Relaxed structures from a DFT study of these cases:
- methoxo(methyl)bis(methylcyclopentadienyl)hafnium adsorbed on a full inhibitor layer of bis(dimethylamino)dimethylsilane (bound by SiMe2(NMe2)2 → SiC6H17N2* + ½ H2; 1.9 per nm²) on bare Ru(0001)
- the reaction Hf(MeCp)2Me(OMe) → C14H19HfO* + H* (by C-H scission; Hf(MeCp)2Me(OMe) = methoxo(methyl)bis(methylcyclopentadienyl)hafnium) at a full inhibitor layer of bis(dimethylamino)dimethylsilane (bound by SiMe2(NMe2)2 → SiC6H17N2* + ½ H2; 1.9 per nm²) on bare Ru(0001)
- the reaction Hf(MeCp)2Me(OMe) → Hf(MeCp)2(OMe)* + Me* (Hf(MeCp)2Me(OMe) = methoxo(methyl)bis(methylcyclopentadienyl)hafnium) at a full inhibitor layer of bis(dimethylamino)dimethylsilane (bound by SiMe2(NMe2)2 → SiC6H17N2* + ½ H2; 1.9 per nm²) on bare Ru(0001)
- the reaction [C6H17N2Si]* + Hf(MeCp)2Me(OMe) → Me* + [C6H17N2Si]Hf(MeCp)2(OMe)* (Hf(MeCp)2Me(OMe) = methoxo(methyl)bis(methylcyclopentadienyl)hafnium) at a full inhibitor layer of bis(dimethylamino)dimethylsilane (bound by SiMe2(NMe2)2 → SiC6H17N2* + ½ H2; 1.9 per nm²) on bare Ru(0001)
- methoxo(methyl)bis(methylcyclopentadienyl)hafnium adsorbed on a full inhibitor layer of bis(dimethylamino)dimethylsilane (bound by SiMe2(NMe2)2 → SiC6H17N2* + ½ H2; 1.9 per nm²), less one molecule per cell, on bare Ru(0001)
- the reaction Hf(MeCp)2Me(OMe) → C14H19HfO* + H* (by C-H scission; Hf(MeCp)2Me(OMe) = methoxo(methyl)bis(methylcyclopentadienyl)hafnium) at a full inhibitor layer of bis(dimethylamino)dimethylsilane (bound by SiMe2(NMe2)2 → SiC6H17N2* + ½ H2; 1.9 per nm²), less one molecule per cell, on bare Ru(0001)

They can include metastable forms and reference structures, such as a clean host or a free molecule. Learned potentials proposed many of the starting structures, and made any amorphous part.

A slab (C18H51N6Ru100Si3), relaxed in r2SCAN+rVV10 with the first 50 atoms held:
178
Lattice="13.485 0 0 -6.7425 11.6784 0 0 0 25" pbc="T T F"
Ru 0 1.557 6
Ru 2.697 1.557 6
Ru 5.394 1.557 6
Ru 8.091 1.557 6
Ru 10.788 1.557 6
Ru -1.349 3.893 6
Ru 1.348 3.893 6
Ru 4.045 3.893 6
Ru 6.742 3.893 6
Ru 9.439 3.893 6
Ru -2.697 6.229 6
Ru 0 6.229 6
Ru 2.697 6.229 6
Ru 5.394 6.229 6
Ru 8.091 6.229 6
Ru -4.046 8.564 6
Ru -1.349 8.564 6
Ru 1.348 8.564 6
Ru 4.045 8.564 6
Ru 6.742 8.564 6
Ru -5.394 10.9 6
Ru -2.697 10.9 6
Ru 0 10.9 6
Ru 2.697 10.9 6
Ru 5.394 10.9 6
Ru 1.348 0.779 8.126
Ru 4.045 0.779 8.126
Ru 6.742 0.779 8.126
Ru 9.439 0.779 8.126
Ru 12.136 0.779 8.126
Ru 0 3.114 8.126
Ru 2.697 3.114 8.126
Ru 5.394 3.114 8.126
Ru 8.091 3.114 8.126
Ru 10.788 3.114 8.126
Ru -1.349 5.45 8.126
Ru 1.348 5.45 8.126
Ru 4.045 5.45 8.126
Ru 6.742 5.45 8.126
Ru 9.439 5.45 8.126
Ru -2.697 7.786 8.126
Ru 0 7.786 8.126
Ru 2.697 7.786 8.126
Ru 5.394 7.786 8.126
Ru 8.091 7.786 8.126
Ru -4.046 10.121 8.126
Ru -1.349 10.121 8.126
Ru 1.348 10.121 8.126
Ru 4.045 10.121 8.126
Ru 6.742 10.121 8.126
Ru 10.799 1.547 10.223
Ru 2.692 1.556 10.242
Ru 8.09 1.553 10.245
Ru 9.44 3.897 10.246
Ru -2.705 6.224 10.239
Ru -1.343 8.567 10.244
Ru 1.345 8.569 10.239
Ru 5.395 10.912 10.247
Ru -0.006 1.549 10.257
Ru 5.393 1.558 10.253
Ru -1.349 3.885 10.27
Ru 1.35 3.9 10.25
Ru 4.058 3.892 10.258
Ru 6.731 3.895 10.264
Ru 0.006 6.235 10.262
Ru 2.698 6.229 10.256
Ru 5.397 6.22 10.254
Ru 8.089 6.229 10.254
Ru -4.061 8.57 10.25
Ru 4.046 8.56 10.256
Ru 6.735 8.563 10.252
Ru -5.394 10.903 10.253
Ru -2.7 10.897 10.254
Ru 0.001 10.891 10.256
Ru 2.695 10.9 10.261
Ru 4.03 0.743 12.284
Ru 6.745 0.736 12.288
Ru 1.35 0.754 12.305
Ru 9.435 0.77 12.337
Ru 0.04 3.124 12.312
Ru 2.677 3.097 12.27
Ru 8.098 3.117 12.265
Ru 10.771 3.106 12.323
Ru 1.361 5.44 12.292
Ru 9.429 5.436 12.283
Ru -1.341 5.461 12.321
Ru 4.024 5.458 12.344
Ru -2.703 7.784 12.303
Ru 2.668 7.805 12.301
Ru 5.387 7.821 12.281
Ru 8.093 7.818 12.283
Ru -4.065 10.133 12.302
Ru 1.333 10.119 12.303
Ru 4.041 10.086 12.299
Ru 6.742 10.134 12.297
Ru -1.34 10.154 12.3
Ru 12.133 0.773 12.392
Ru 5.4 3.069 12.375
Ru 6.778 5.468 12.383
Ru -0.065 7.778 12.372
C 10.9 1.513 13.983
C -1.291 7.111 14.015
H 10.701 2.669 14.125
H -2.399 7.467 14.138
H 9.845 1.054 14.191
H -1.392 5.968 14.196
H 0.548 2.876 14.352
C 3.87 5.446 14.494
N 5.402 2.934 14.641
H 2.198 7.673 14.556
H 4.147 1.234 14.724
N 6.806 5.593 14.662
H 5.688 7.417 14.685
H 7.449 7.608 14.743
H 6.435 1.108 14.758
H 7.484 2.519 14.798
H 3.276 2.775 14.788
H 2.958 4.924 14.801
H 8.374 4.172 14.926
H 8.879 5.854 14.88
H 3.786 6.465 14.878
H 4.303 9.852 14.895
H -2.755 10.37 15.023
H 1.218 0.532 15.1
C 6.529 2.131 15.15
C 4.176 2.257 15.128
C 6.61 6.996 15.101
H 1.421 9.162 15.075
H 5.945 10.47 15.06
Si 5.353 4.652 15.176
C 8.098 5.174 15.245
H -0.727 3.714 15.296
C 0.104 3.012 15.384
C 1.825 8.22 15.454
H -3.348 8.812 15.57
C 5.043 10.23 15.629
Si 11.535 1.295 15.769
Si -0.83 7.599 15.801
H -0.182 10.944 15.803
C -2.704 9.648 15.855
N -0.295 1.761 15.954
H 0.906 3.488 15.966
C 0.807 0.832 16.084
H 2.693 8.438 16.086
N -1.351 9.204 16.126
H 6.523 2.082 16.248
H 4.172 2.191 16.225
H 6.574 7.068 16.197
N 0.839 7.47 16.186
H 8.074 5.224 16.343
H 5.275 9.405 16.318
H 10.646 3.503 16.429
N 4.561 11.378 16.367
H 2.003 5.728 16.529
H 2.506 10.838 16.537
C -0.494 10.264 16.609
H -6.255 11.613 16.613
H 1.619 1.299 16.656
H 9.423 2.264 16.669
H -1.544 5.364 16.709
H -2.859 6.535 16.691
H -3.141 10.12 16.748
C 10.49 2.478 16.778
C -1.79 6.413 16.89
C 5.407 4.607 17.06
C 1.402 6.468 17.07
H 0.401 9.85 17.075
C 3.385 11.059 17.16
H 4.516 4.105 17.447
H -1.022 10.86 17.365
H 6.28 4.101 17.48
H 5.388 5.622 17.464
H 0.615 5.938 17.604
H 9.875 0.199 17.832
H 10.744 2.45 17.84
H 2.058 6.939 17.815
H 3.585 10.172 17.774
H -1.631 6.624 17.951

A slab (C26H54HfN4ORu100Si2), relaxed in r2SCAN+rVV10 with the first 50 atoms held:
188
Lattice="13.485 0 0 -6.7425 11.6784 0 0 0 27.5" pbc="T T F"
Ru 0 1.557 6
Ru 2.697 1.557 6
Ru 5.394 1.557 6
Ru 8.091 1.557 6
Ru 10.788 1.557 6
Ru -1.349 3.893 6
Ru 1.348 3.893 6
Ru 4.045 3.893 6
Ru 6.742 3.893 6
Ru 9.439 3.893 6
Ru -2.697 6.229 6
Ru 0 6.229 6
Ru 2.697 6.229 6
Ru 5.394 6.229 6
Ru 8.091 6.229 6
Ru -4.046 8.564 6
Ru -1.349 8.564 6
Ru 1.348 8.564 6
Ru 4.045 8.564 6
Ru 6.742 8.564 6
Ru -5.394 10.9 6
Ru -2.697 10.9 6
Ru 0 10.9 6
Ru 2.697 10.9 6
Ru 5.394 10.9 6
Ru 1.348 0.779 8.126
Ru 4.045 0.779 8.126
Ru 6.742 0.779 8.126
Ru 9.439 0.779 8.126
Ru 12.136 0.779 8.126
Ru 0 3.114 8.126
Ru 2.697 3.114 8.126
Ru 5.394 3.114 8.126
Ru 8.091 3.114 8.126
Ru 10.788 3.114 8.126
Ru -1.349 5.45 8.126
Ru 1.348 5.45 8.126
Ru 4.045 5.45 8.126
Ru 6.742 5.45 8.126
Ru 9.439 5.45 8.126
Ru -2.697 7.786 8.126
Ru 0 7.786 8.126
Ru 2.697 7.786 8.126
Ru 5.394 7.786 8.126
Ru 8.091 7.786 8.126
Ru -4.046 10.121 8.126
Ru -1.349 10.121 8.126
Ru 1.348 10.121 8.126
Ru 4.045 10.121 8.126
Ru 6.742 10.121 8.126
Ru 5.392 1.56 10.245
Ru 8.086 1.556 10.235
Ru 9.444 3.891 10.249
Ru 2.698 6.222 10.244
Ru -1.346 8.573 10.247
Ru 1.349 8.563 10.245
Ru 6.746 8.568 10.243
Ru -5.395 10.901 10.243
Ru 5.392 10.901 10.248
Ru -0.011 1.558 10.269
Ru 2.693 1.557 10.252
Ru 10.799 1.558 10.256
Ru -1.346 3.882 10.257
Ru 1.343 3.887 10.256
Ru 4.054 3.89 10.258
Ru 6.729 3.907 10.276
Ru -2.696 6.229 10.255
Ru -0.004 6.228 10.258
Ru 5.402 6.219 10.251
Ru 8.086 6.225 10.256
Ru -4.039 8.563 10.252
Ru 4.04 8.565 10.251
Ru -2.693 10.902 10.264
Ru -0.004 10.901 10.251
Ru 2.697 10.902 10.253
Ru 1.389 0.766 12.285
Ru 4.02 0.778 12.293
Ru 6.762 0.785 12.273
Ru 9.399 0.766 12.267
Ru 2.686 3.092 12.277
Ru 8.098 3.114 12.266
Ru -1.375 5.457 12.283
Ru 1.358 5.454 12.269
Ru 4.011 5.458 12.345
Ru 9.448 5.473 12.289
Ru -2.727 7.765 12.295
Ru -0.012 7.762 12.332
Ru 2.714 7.785 12.281
Ru 5.378 7.824 12.272
Ru 8.132 7.82 12.281
Ru -4.074 10.135 12.297
Ru 1.38 10.136 12.328
Ru 4.03 10.083 12.284
Ru 6.763 10.095 12.282
Ru 12.129 0.723 12.379
Ru 0.015 3.113 12.394
Ru 5.393 3.092 12.382
Ru 10.741 3.114 12.354
Ru 6.771 5.499 12.392
Ru -1.374 10.145 12.356
C 0.088 9.385 14.267
H 1.087 9.894 14.332
H 7.65 2.966 14.549
C 10.449 3.019 14.494
C 3.811 5.508 14.49
H 5.482 7.553 14.511
H -1.278 4.994 14.578
C -0.075 7.974 14.613
N 12.08 0.539 14.658
N 5.549 3.082 14.661
N -0.124 3.214 14.714
H 0.475 5.219 14.746
N 6.722 5.809 14.693
H 0.748 7.278 14.674
H 7.225 7.86 14.708
C -1.13 10.053 14.723
H 4.137 10.48 14.717
H 0.688 0.158 14.787
H 9.96 0.308 14.819
H 4.503 1.261 14.818
H 6.834 1.424 14.783
H 9.569 2.439 14.79
H 2.932 4.954 14.826
H 6.402 10.416 14.829
H -1.237 11.119 14.839
H 10.322 4.024 14.908
H 8.771 6.2 14.94
H 3.676 6.531 14.855
H 3.516 2.69 15.048
C 6.396 7.215 15.023
H -4.058 9.49 14.997
H 1.471 1.863 15.053
C 6.821 2.482 15.071
C -0.376 4.618 15.081
C 4.138 11.496 15.142
Si 11.931 2.245 15.188
H 1.87 3.569 15.161
Si 5.328 4.792 15.187
C 6.489 11.454 15.179
C 4.485 2.26 15.27
H 8.326 4.524 15.256
C -1.36 7.834 15.26
C -2.001 9.08 15.305
C 1.113 2.827 15.406
C 8.004 5.549 15.382
H -1.8 6.905 15.597
H 2.927 8.525 15.69
C -3.356 9.371 15.838
H 6.242 7.347 16.105
H 6.981 2.548 16.157
H -0.495 4.744 16.17
H 4.153 11.414 16.239
H 7.877 0.043 16.34
H 6.504 11.45 16.279
H 4.624 2.17 16.356
H -3.363 10.3 16.414
H 0.983 2.813 16.498
H 7.92 5.772 16.454
H 1.592 6.324 16.49
H -3.713 8.561 16.475
C 2.456 8.378 16.656
H 6.212 0.173 16.91
Hf 0.061 9.098 16.862
C 11.912 2.2 17.079
C 5.337 4.756 17.074
C 1.729 7.228 17.066
C 0.411 11.311 17.052
H 10.947 1.811 17.414
H 4.42 4.285 17.438
H -0.792 1.592 17.541
H -1.489 3.21 17.488
H 6.183 4.231 17.523
H 5.333 5.777 17.465
C 2.42 9.301 17.722
H 2.86 10.285 17.725
H 0.773 11.551 18.058
O -1.331 9.085 18.191
C 1.249 7.435 18.379
H -0.016 5.713 18.56
C 1.664 8.73 18.774
C 0.487 6.444 19.196
C -1.802 9.203 19.492
H -2.309 10.166 19.625
H -2.524 8.408 19.714
H 1.432 9.206 19.716
H -0.266 6.924 19.821
H 1.163 5.895 19.858
H -0.99 9.148 20.228

A slab (C26H54HfN4ORu100Si2), relaxed in r2SCAN+rVV10 with the first 50 atoms held:
188
Lattice="13.485 0 0 -6.7425 11.6784 0 0 0 27.5" pbc="T T F"
Ru 0 1.557 6
Ru 2.697 1.557 6
Ru 5.394 1.557 6
Ru 8.091 1.557 6
Ru 10.788 1.557 6
Ru -1.349 3.893 6
Ru 1.348 3.893 6
Ru 4.045 3.893 6
Ru 6.742 3.893 6
Ru 9.439 3.893 6
Ru -2.697 6.229 6
Ru 0 6.229 6
Ru 2.697 6.229 6
Ru 5.394 6.229 6
Ru 8.091 6.229 6
Ru -4.046 8.564 6
Ru -1.349 8.564 6
Ru 1.348 8.564 6
Ru 4.045 8.564 6
Ru 6.742 8.564 6
Ru -5.394 10.9 6
Ru -2.697 10.9 6
Ru 0 10.9 6
Ru 2.697 10.9 6
Ru 5.394 10.9 6
Ru 1.348 0.779 8.126
Ru 4.045 0.779 8.126
Ru 6.742 0.779 8.126
Ru 9.439 0.779 8.126
Ru 12.136 0.779 8.126
Ru 0 3.114 8.126
Ru 2.697 3.114 8.126
Ru 5.394 3.114 8.126
Ru 8.091 3.114 8.126
Ru 10.788 3.114 8.126
Ru -1.349 5.45 8.126
Ru 1.348 5.45 8.126
Ru 4.045 5.45 8.126
Ru 6.742 5.45 8.126
Ru 9.439 5.45 8.126
Ru -2.697 7.786 8.126
Ru 0 7.786 8.126
Ru 2.697 7.786 8.126
Ru 5.394 7.786 8.126
Ru 8.091 7.786 8.126
Ru -4.046 10.121 8.126
Ru -1.349 10.121 8.126
Ru 1.348 10.121 8.126
Ru 4.045 10.121 8.126
Ru 6.742 10.121 8.126
Ru 5.393 1.56 10.243
Ru 8.087 1.559 10.237
Ru 9.445 3.891 10.248
Ru 2.7 6.221 10.244
Ru -1.35 8.575 10.24
Ru 1.35 8.562 10.245
Ru 6.745 8.567 10.244
Ru -5.395 10.9 10.242
Ru -0.005 10.9 10.25
Ru 5.393 10.902 10.246
Ru -0.012 1.559 10.27
Ru 2.693 1.558 10.252
Ru 10.801 1.557 10.256
Ru -1.344 3.88 10.258
Ru 1.344 3.886 10.258
Ru 4.056 3.891 10.259
Ru 6.729 3.904 10.276
Ru -2.697 6.232 10.261
Ru -0.002 6.224 10.254
Ru 5.4 6.219 10.252
Ru 8.087 6.223 10.255
Ru -4.037 8.56 10.256
Ru 4.041 8.564 10.253
Ru -2.691 10.902 10.261
Ru 2.694 10.9 10.257
Ru 1.39 0.772 12.283
Ru 4.021 0.779 12.288
Ru 6.766 0.786 12.274
Ru 9.401 0.763 12.269
Ru 2.682 3.094 12.278
Ru 8.099 3.113 12.267
Ru -1.37 5.441 12.28
Ru 1.359 5.456 12.27
Ru 9.444 5.469 12.288
Ru -2.722 7.767 12.315
Ru -0.011 7.758 12.313
Ru 2.705 7.789 12.286
Ru 5.379 7.823 12.273
Ru 8.122 7.812 12.279
Ru -4.082 10.14 12.288
Ru 1.383 10.142 12.311
Ru 4.028 10.084 12.287
Ru 6.761 10.091 12.28
Ru 12.134 0.721 12.378
Ru 0.018 3.119 12.406
Ru 5.399 3.087 12.386
Ru 10.74 3.108 12.354
Ru 4.012 5.461 12.35
Ru 6.771 5.492 12.391
Ru -1.367 10.154 12.373
C -0.124 9.425 14.309
H 0.85 9.934 14.41
C 10.429 2.965 14.486
H -1.347 4.985 14.55
C 3.824 5.523 14.499
H 5.532 7.542 14.549
H 0.501 7.27 14.631
C -0.306 7.989 14.561
H 0.76 0.241 14.721
N 12.136 0.532 14.657
H 7.61 2.804 14.653
N 5.512 3.053 14.673
N -0.154 3.241 14.747
N 6.734 5.77 14.689
H 7.282 7.809 14.7
C -1.38 10.073 14.673
H 4.273 10.423 14.72
H 4.374 1.282 14.787
H 6.693 1.322 14.846
H 9.562 2.354 14.76
H 2.926 4.996 14.829
H 0.395 5.259 14.802
H -4.297 9.723 14.798
H 6.537 10.456 14.821
H 10.035 0.208 14.888
H 3.448 2.76 14.948
H 10.269 3.958 14.918
H 8.799 6.079 14.898
H 3.715 6.554 14.856
H -1.48 11.116 14.921
C 6.449 7.181 15.036
C -1.676 7.807 14.992
H 1.473 1.946 15.142
C 6.731 2.38 15.139
C -0.457 4.64 15.098
C -2.298 9.055 15.124
Si 11.925 2.229 15.195
C 4.381 2.286 15.23
H 8.289 4.424 15.221
Si 5.328 4.772 15.191
C 4.244 11.428 15.168
C 6.591 11.504 15.151
H 1.814 3.667 15.261
H -2.128 6.864 15.261
C 8.013 5.461 15.355
H 2.553 8.87 15.412
C 1.074 2.899 15.479
C -3.673 9.324 15.618
H -4.15 8.412 15.98
H 6.33 7.307 16.124
H 6.84 2.441 16.232
H -0.632 4.771 16.179
H 6.644 11.52 16.249
H 4.454 2.194 16.323
H 4.306 11.317 16.259
H 7.958 5.686 16.43
C 2.189 8.774 16.43
H -3.669 10.066 16.42
H 0.91 2.881 16.565
H 1.84 6.575 16.605
Hf -0.318 8.898 16.81
H 6.411 0.074 17.075
C 11.877 2.173 17.084
C 5.351 4.741 17.078
C 1.791 7.56 17.052
H 2.138 10.868 17.18
H -1.971 11.16 17.312
H 10.915 1.765 17.405
H -2.995 6.574 17.368
C 1.979 9.815 17.354
H -1.546 3.182 17.501
H 4.458 4.234 17.451
H 6.219 4.247 17.523
H 5.314 5.762 17.468
C -0.919 10.946 17.527
H -0.824 1.575 17.555
O -1.49 7.867 17.932
C -2.52 6.996 18.265
C 1.389 7.842 18.382
C 1.476 9.239 18.554
H -0.787 11.026 18.611
H -3.291 7.52 18.84
H 0.554 5.944 18.919
H -2.146 6.164 18.874
C 0.943 6.845 19.398
H 1.204 9.78 19.448
H 1.778 6.546 20.038
H 0.158 7.254 20.035

A slab (C26H54HfN4ORu100Si2), relaxed in r2SCAN+rVV10 with the first 50 atoms held:
188
Lattice="13.485 0 0 -6.7425 11.6784 0 0 0 27.5" pbc="T T F"
Ru 0 1.557 6
Ru 2.697 1.557 6
Ru 5.394 1.557 6
Ru 8.091 1.557 6
Ru 10.788 1.557 6
Ru -1.349 3.893 6
Ru 1.348 3.893 6
Ru 4.045 3.893 6
Ru 6.742 3.893 6
Ru 9.439 3.893 6
Ru -2.697 6.229 6
Ru 0 6.229 6
Ru 2.697 6.229 6
Ru 5.394 6.229 6
Ru 8.091 6.229 6
Ru -4.046 8.564 6
Ru -1.349 8.564 6
Ru 1.348 8.564 6
Ru 4.045 8.564 6
Ru 6.742 8.564 6
Ru -5.394 10.9 6
Ru -2.697 10.9 6
Ru 0 10.9 6
Ru 2.697 10.9 6
Ru 5.394 10.9 6
Ru 1.348 0.779 8.126
Ru 4.045 0.779 8.126
Ru 6.742 0.779 8.126
Ru 9.439 0.779 8.126
Ru 12.136 0.779 8.126
Ru 0 3.114 8.126
Ru 2.697 3.114 8.126
Ru 5.394 3.114 8.126
Ru 8.091 3.114 8.126
Ru 10.788 3.114 8.126
Ru -1.349 5.45 8.126
Ru 1.348 5.45 8.126
Ru 4.045 5.45 8.126
Ru 6.742 5.45 8.126
Ru 9.439 5.45 8.126
Ru -2.697 7.786 8.126
Ru 0 7.786 8.126
Ru 2.697 7.786 8.126
Ru 5.394 7.786 8.126
Ru 8.091 7.786 8.126
Ru -4.046 10.121 8.126
Ru -1.349 10.121 8.126
Ru 1.348 10.121 8.126
Ru 4.045 10.121 8.126
Ru 6.742 10.121 8.126
Ru 2.69 1.558 10.249
Ru 5.393 1.563 10.244
Ru 8.083 1.562 10.239
Ru 10.802 1.56 10.248
Ru -2.698 6.22 10.229
Ru -0.007 6.233 10.25
Ru 2.705 6.223 10.248
Ru 5.394 6.222 10.244
Ru 8.089 6.233 10.25
Ru -1.36 8.565 10.241
Ru 1.345 8.566 10.245
Ru 6.748 8.573 10.249
Ru 2.696 10.898 10.245
Ru 5.396 10.903 10.246
Ru -0.01 1.56 10.272
Ru -1.337 3.883 10.256
Ru 1.343 3.885 10.252
Ru 4.056 3.895 10.256
Ru 6.731 3.902 10.272
Ru 9.444 3.896 10.251
Ru -4.034 8.555 10.263
Ru 4.043 8.567 10.25
Ru -5.393 10.904 10.258
Ru -2.699 10.904 10.257
Ru 0 10.91 10.25
Ru 1.38 0.779 12.287
Ru 4.021 0.793 12.281
Ru 6.77 0.77 12.281
Ru 9.398 0.761 12.261
Ru 2.683 3.091 12.271
Ru 8.106 3.131 12.27
Ru 10.744 3.105 12.336
Ru -1.341 5.471 12.3
Ru 1.333 5.481 12.272
Ru 4.002 5.467 12.336
Ru 9.428 5.468 12.298
Ru 0.042 7.758 12.278
Ru 2.658 7.806 12.294
Ru 5.388 7.821 12.273
Ru 8.087 7.811 12.276
Ru -4.072 10.138 12.342
Ru -1.34 10.148 12.31
Ru 1.381 10.134 12.288
Ru 4.023 10.083 12.284
Ru 6.751 10.102 12.282
Ru 12.123 0.723 12.379
Ru 0.011 3.124 12.403
Ru 5.398 3.095 12.374
Ru 6.756 5.499 12.379
Ru -2.665 7.831 12.465
H -2.725 6.275 13.384
C -2.488 9.015 14.164
H -0.286 9.506 14.36
C 10.395 2.993 14.459
C 3.72 5.504 14.471
H 5.378 7.537 14.493
N 12.029 0.516 14.648
N 5.471 3.079 14.64
H -1.303 4.984 14.615
C -1.316 9.774 14.587
H 9.516 2.4 14.735
H 7.573 2.877 14.696
N -0.17 3.188 14.716
N 6.63 5.799 14.659
H 7.125 7.849 14.666
H 4.097 10.442 14.687
H 0.636 0.161 14.803
H 9.908 0.264 14.783
H 4.369 1.289 14.751
H 6.68 1.368 14.794
H 3.407 2.76 14.837
H 2.838 4.931 14.77
H 6.367 10.404 14.83
H 1.48 1.896 14.927
H 10.256 3.992 14.885
H 0.427 5.202 14.922
H 8.666 6.203 14.938
H 3.555 6.518 14.853
C 6.303 7.202 14.992
H -4.558 9.14 15.034
C -3.55 9.533 15.001
C 6.687 2.414 15.128
C -0.439 4.575 15.148
C 4.088 11.457 15.113
Si 11.872 2.224 15.173
C 4.335 2.304 15.162
H 8.244 4.516 15.183
Si 5.243 4.787 15.164
C 6.439 11.444 15.182
C 7.907 5.532 15.347
H 0.954 7.552 15.284
C 1.047 2.762 15.423
H 1.769 3.575 15.376
H -2.642 6.252 15.63
C -1.698 10.727 15.597
C -3.076 10.578 15.832
H 6.163 7.335 16.076
H -1.054 11.463 16.057
H 6.754 2.443 16.226
H -0.649 4.62 16.223
H 1.159 10.066 16.154
H 4.087 11.366 16.209
H 2.383 0.545 16.267
H 4.363 2.24 16.26
C 0.742 7.889 16.293
H 6.44 11.442 16.281
H 7.819 5.716 16.425
H 0.858 2.546 16.483
C -2.694 6.717 16.615
H -3.742 6.975 16.8
Hf -1.617 8.663 16.808
C 0.85 9.22 16.753
C -3.895 11.38 16.783
C 11.801 2.176 17.063
C 5.263 4.753 17.051
H -4.693 10.777 17.22
H 10.84 1.748 17.359
H 4.359 4.265 17.424
H 5.244 5.774 17.442
H -2.404 5.979 17.371
H 0.111 6.038 17.363
C 0.284 7.101 17.377
H -1.657 3.186 17.479
H 6.125 4.249 17.494
H 3.458 0.102 17.594
H -0.901 1.593 17.553
C 0.45 9.25 18.11
O -2.616 9.203 18.36
C 0.106 7.933 18.506
H 0.401 10.126 18.742
C -2.952 9.657 19.627
H -3.849 10.287 19.589
H -1.196 6.815 19.801
C -0.333 7.482 19.861
H -2.141 10.251 20.067
H -3.16 8.816 20.299
H 0.47 6.936 20.363
H -0.603 8.328 20.492
